Relaxed surfaces of InGeSe3 (R-3)

Miller indices refer to the conventional cell with roughly a = 6.6 Å, c = 19.9 Å. A slab's termination, or an adsorbate's site, needn't be the most stable one. Unless it was free, the lattice is the bulk crystal's, which may come from another functional.

A (0001) slab (4 Ge, 4 In and 12 Se atoms), relaxed in r2SCAN+rVV10:
20
Lattice="6.6005 0 0 -3.3002 5.7162 0 0 0 24.6565" pbc="T T F"
Se 2.281 0.002 7.165
Se 5.458 1.974 7.165
Se 2.162 3.74 7.165
Ge 0 0 7.773
In 3.3 1.905 8.94
In 0 3.811 8.934
Ge 0 0 10.139
Se 1.141 1.984 10.718
Se -2.153 3.736 10.718
Se 1.012 5.712 10.718
Se 2.153 0.075 13.938
Se 5.459 1.827 13.938
Se 2.289 3.814 13.938
Ge 0 3.811 14.517
In 0 0 15.722
In 3.3 1.905 15.717
Ge 0 3.811 16.883
Se 4.439 0.071 17.491
Se 1.142 1.837 17.491
Se 4.32 3.808 17.491
